Relaxed structures: Pm-3m FeCo(110) on Fm-3m HgF2(110)

2 cells of FeCo(110) on 1 of HgF2(110), with [1-10] along [1-10]; the film is strained by −2.1% and −2.1% in the plane and +2.2% along its normal. The learned potential PET-MAD placed the film on the substrate, for up to three pairs of terminations. DFT then relaxed up to 6 Å on each side of the interface, with the rest of the substrate held and the rest of the film rigid, and the same atoms of each slab alone.

The interface (12 Co, 24 F, 12 Fe and 12 Hg atoms), relaxed in r2SCAN+rVV10:
60
Lattice="3.9174 0 0 0 5.54 0 0 0 48" pbc="T T F"
F 0.389 1.44 6.825
F 3.524 4.096 6.833
Hg 1.958 2.766 6.945
Hg 3.913 5.534 8.88
F 2.148 1.333 8.953
F 1.766 4.19 8.959
F 0.07 1.396 10.91
Hg 1.96 2.77 10.914
F 3.846 4.145 10.912
Hg 0 0 12.863
F 1.959 1.385 12.863
F 1.959 4.155 12.863
F 0 1.385 14.822
Hg 1.959 2.77 14.822
F 0 4.155 14.822
Hg 0 0 16.781
F 1.959 1.385 16.781
F 1.959 4.155 16.781
F 0 1.385 18.739
Hg 1.959 2.77 18.739
F 0 4.155 18.739
Hg 0 0 20.698
F 1.959 1.385 20.698
F 1.959 4.155 20.698
F 0 1.385 22.657
Hg 1.959 2.77 22.657
F 0 4.155 22.657
Hg 0.008 0.003 24.588
F 1.969 1.381 24.629
F 1.969 4.161 24.63
Hg 1.955 2.77 26.512
F 3.913 1.38 26.59
F 3.913 4.168 26.595
Hg 3.915 0.006 28.48
F 1.955 1.575 28.644
F 1.955 3.977 28.644
Fe 1.995 1.374 30.562
Fe 1.995 4.191 30.563
Co 0.035 2.783 30.921
Co 0.035 0.013 30.986
Co 1.996 0.013 32.789
Fe 0.038 1.41 32.801
Co 1.996 2.783 32.763
Fe 0.038 4.156 32.801
Co 0.038 0.013 34.822
Fe 1.997 1.399 34.79
Co 0.038 2.783 34.827
Fe 1.997 4.167 34.79
Co 1.997 0.013 36.825
Fe 0.038 1.398 36.825
Co 1.997 2.783 36.825
Fe 0.038 4.168 36.825
Co 0.038 0.013 38.87
Fe 1.997 1.398 38.87
Co 0.038 2.783 38.87
Fe 1.997 4.168 38.87
Co 1.997 0.013 40.915
Fe 0.038 1.398 40.915
Co 1.997 2.783 40.915
Fe 0.038 4.168 40.915

The strained slab of Pm-3m FeCo(110) alone (12 Co and 12 Fe atoms), relaxed in r2SCAN+rVV10:
24
Lattice="3.9174 0 0 0 5.54 0 0 0 24" pbc="T T F"
Fe 1.976 1.411 6.933
Fe 1.976 4.181 6.933
Co 0.018 0.026 7.059
Co 0.018 2.796 7.059
Co 1.976 0.026 8.986
Fe 0.017 1.411 8.968
Co 1.976 2.796 8.986
Fe 0.017 4.181 8.968
Co 0.017 0.026 11.007
Fe 1.976 1.411 11.004
Co 0.017 2.796 11.007
Fe 1.976 4.181 11.004
Co 1.976 0.026 13.022
Fe 0.017 1.411 13.022
Co 1.976 2.796 13.022
Fe 0.017 4.181 13.022
Co 0.017 0.026 15.067
Fe 1.976 1.411 15.067
Co 0.017 2.796 15.067
Fe 1.976 4.181 15.067
Co 1.976 0.026 17.112
Fe 0.017 1.411 17.112
Co 1.976 2.796 17.112
Fe 0.017 4.181 17.112
